Relaxed surfaces of SrCaSi (Pnma)

Miller indices refer to the conventional cell with roughly a = 8.1 Å, b = 4.9 Å, c = 9.2 Å. A slab's termination, or an adsorbate's site, needn't be the most stable one. Unless it was free, the lattice is the bulk crystal's, which may come from another functional.

A (100) slab with H added as an adsorbate (Ca16HSi16Sr16, net moment 0.5 μB), relaxed in r2SCAN with the first 24 atoms held:
49
Lattice="-9.8669 0 0 -4.9334 -9.097 0 0 0 31.2377" pbc="T T F"
Sr -8.634 -2.87 6.741
Sr -3.7 -2.87 6.741
Ca -13.567 -8.226 7.343
Ca -8.634 -8.226 7.343
Si -6.167 -1.069 7.96
Si -1.233 -1.069 7.96
Si -8.634 -5.536 8.583
Si -3.7 -5.536 8.583
Ca -11.1 -4.038 9.136
Ca -6.167 -4.038 9.136
Sr -11.1 -7.541 10.065
Sr -6.167 -7.541 10.065
Sr -8.634 -1.704 10.514
Sr -3.7 -1.704 10.514
Ca -8.634 -5.281 11.564
Ca -3.7 -5.281 11.564
Si -11.1 -3.585 12.227
Si -6.167 -3.585 12.227
Si -13.567 -8.206 12.466
Si -8.634 -8.206 12.466
Ca -6.167 -0.681 13.187
Ca -1.233 -0.681 13.187
Sr -11.1 -6.191 14.202
Sr -6.167 -6.191 14.202
Sr -8.626 -2.897 14.547
Sr -3.706 -2.898 14.546
Ca -13.57 -8.418 15.577
Ca -8.629 -8.418 15.578
Si -6.166 -0.925 16.239
Si -1.232 -0.922 16.255
Si -8.627 -5.504 16.484
Si -3.704 -5.504 16.481
Ca -11.1 -3.854 17.17
Ca -6.164 -3.829 17.187
Sr -11.098 -7.458 18.228
Sr -6.165 -7.462 18.294
Sr -8.687 -1.573 18.696
Sr -3.641 -1.573 18.696
Ca -8.619 -5.143 19.605
Ca -3.71 -5.142 19.6
Si -11.098 -3.577 20.19
Si -6.164 -3.628 20.192
Si -13.493 -8.059 20.621
Si -8.698 -8.061 20.626
Ca -6.162 -0.879 21.342
Ca -1.23 -0.844 21.686
Sr -11.095 -6.297 21.965
Sr -6.161 -6.536 22.161
H -6.149 -8.565 23.37

A (100) slab with H added as an adsorbate (Ca16HSi16Sr16, net moment 0.7 μB), relaxed in r2SCAN with the first 24 atoms held:
49
Lattice="-9.8669 0 0 -4.9334 -9.097 0 0 0 31.2377" pbc="T T F"
Sr -8.634 -2.87 6.741
Sr -3.7 -2.87 6.741
Ca -13.567 -8.226 7.343
Ca -8.634 -8.226 7.343
Si -6.167 -1.069 7.96
Si -1.233 -1.069 7.96
Si -8.634 -5.536 8.583
Si -3.7 -5.536 8.583
Ca -11.1 -4.038 9.136
Ca -6.167 -4.038 9.136
Sr -11.1 -7.541 10.065
Sr -6.167 -7.541 10.065
Sr -8.634 -1.704 10.514
Sr -3.7 -1.704 10.514
Ca -8.634 -5.281 11.564
Ca -3.7 -5.281 11.564
Si -11.1 -3.585 12.227
Si -6.167 -3.585 12.227
Si -13.567 -8.206 12.466
Si -8.634 -8.206 12.466
Ca -6.167 -0.681 13.187
Ca -1.233 -0.681 13.187
Sr -11.1 -6.191 14.202
Sr -6.167 -6.191 14.202
Sr -8.634 -2.898 14.535
Sr -3.7 -2.89 14.532
Ca -13.567 -8.407 15.601
Ca -8.634 -8.423 15.564
Si -6.162 -0.922 16.25
Si -1.239 -0.922 16.25
Si -3.7 -5.49 16.421
Si -8.634 -5.521 16.548
Ca -11.087 -3.855 17.154
Ca -6.18 -3.856 17.154
Sr -11.031 -7.458 18.311
Sr -6.236 -7.459 18.311
Sr -8.633 -1.614 18.615
Sr -3.701 -1.611 18.656
Ca -3.699 -5.187 19.409
Ca -8.633 -5.15 19.836
Si -11.155 -3.61 20.152
Si -6.111 -3.61 20.153
Si -13.565 -8.131 20.554
Si -8.632 -8.105 20.757
Ca -6.154 -0.844 21.354
Ca -1.245 -0.845 21.352
Sr -11.551 -6.137 22.224
Sr -5.713 -6.137 22.223
H -3.697 -5.694 23.428

A (100) slab with H added as an adsorbate (Ca16HSi16Sr16, net moment 0.1 μB), relaxed in r2SCAN with the first 24 atoms held:
49
Lattice="-9.8669 0 0 -4.9334 -9.097 0 0 0 31.2377" pbc="T T F"
Sr -8.634 -2.87 6.741
Sr -3.7 -2.87 6.741
Ca -13.567 -8.226 7.343
Ca -8.634 -8.226 7.343
Si -6.167 -1.069 7.96
Si -1.233 -1.069 7.96
Si -8.634 -5.536 8.583
Si -3.7 -5.536 8.583
Ca -11.1 -4.038 9.136
Ca -6.167 -4.038 9.136
Sr -11.1 -7.541 10.065
Sr -6.167 -7.541 10.065
Sr -8.634 -1.704 10.514
Sr -3.7 -1.704 10.514
Ca -8.634 -5.281 11.564
Ca -3.7 -5.281 11.564
Si -11.1 -3.585 12.227
Si -6.167 -3.585 12.227
Si -13.567 -8.206 12.466
Si -8.634 -8.206 12.466
Ca -6.167 -0.681 13.187
Ca -1.233 -0.681 13.187
Sr -11.1 -6.191 14.202
Sr -6.167 -6.191 14.202
Sr -8.636 -2.908 14.526
Sr -3.709 -2.91 14.505
Ca -13.563 -8.416 15.535
Ca -8.63 -8.409 15.543
Si -6.161 -0.883 16.281
Si -1.226 -0.905 16.301
Si -3.701 -5.515 16.514
Si -8.65 -5.496 16.558
Ca -11.139 -3.827 17.117
Ca -6.157 -3.815 17.155
Sr -11.088 -7.389 18.214
Sr -6.141 -7.409 18.219
Sr -8.554 -1.527 18.643
Sr -3.727 -1.517 18.627
Ca -8.561 -5.131 19.606
Ca -3.698 -5.093 19.565
Si -11.075 -3.577 20.144
Si -6.136 -3.56 20.147
Si -13.525 -8.019 20.763
Si -8.593 -8.03 20.793
H -2.212 -3.941 21.278
Ca -6.134 -0.897 21.43
Ca -1.177 -0.732 21.384
Sr -11.054 -6.312 22.024
Sr -6.122 -6.175 22.071

A (100) slab with H added as an adsorbate (Ca16HSi16Sr16, net moment 0.1 μB), relaxed in r2SCAN with the first 24 atoms held:
49
Lattice="-9.8669 0 0 -4.9334 -9.097 0 0 0 31.2377" pbc="T T F"
Sr -8.634 -2.87 6.741
Sr -3.7 -2.87 6.741
Ca -13.567 -8.226 7.343
Ca -8.634 -8.226 7.343
Si -6.167 -1.069 7.96
Si -1.233 -1.069 7.96
Si -8.634 -5.536 8.583
Si -3.7 -5.536 8.583
Ca -11.1 -4.038 9.136
Ca -6.167 -4.038 9.136
Sr -11.1 -7.541 10.065
Sr -6.167 -7.541 10.065
Sr -8.634 -1.704 10.514
Sr -3.7 -1.704 10.514
Ca -8.634 -5.281 11.564
Ca -3.7 -5.281 11.564
Si -11.1 -3.585 12.227
Si -6.167 -3.585 12.227
Si -13.567 -8.206 12.466
Si -8.634 -8.206 12.466
Ca -6.167 -0.681 13.187
Ca -1.233 -0.681 13.187
Sr -11.1 -6.191 14.202
Sr -6.167 -6.191 14.202
Sr -8.628 -2.913 14.539
Sr -3.699 -2.891 14.552
Ca -13.565 -8.397 15.538
Ca -8.639 -8.439 15.593
Si -6.184 -0.907 16.243
Si -1.225 -0.908 16.26
Si -8.628 -5.499 16.503
Si -3.697 -5.521 16.473
Ca -11.135 -3.835 17.181
Ca -6.113 -3.811 17.184
Sr -6.191 -7.456 18.249
Sr -11.077 -7.471 18.279
Sr -8.622 -1.534 18.504
Sr -3.59 -1.527 19.047
Ca -3.715 -5.156 19.547
Ca -8.649 -5.09 19.606
Si -11.112 -3.602 20.193
Si -6.154 -3.636 20.187
Si -13.58 -8.048 20.634
Si -8.829 -7.947 20.792
Ca -6.453 -1.047 21.691
Ca -9.989 -1.408 21.885
Sr -6.249 -6.445 21.96
Sr -11.154 -6.25 22.024
H -8.141 -1.639 23.037
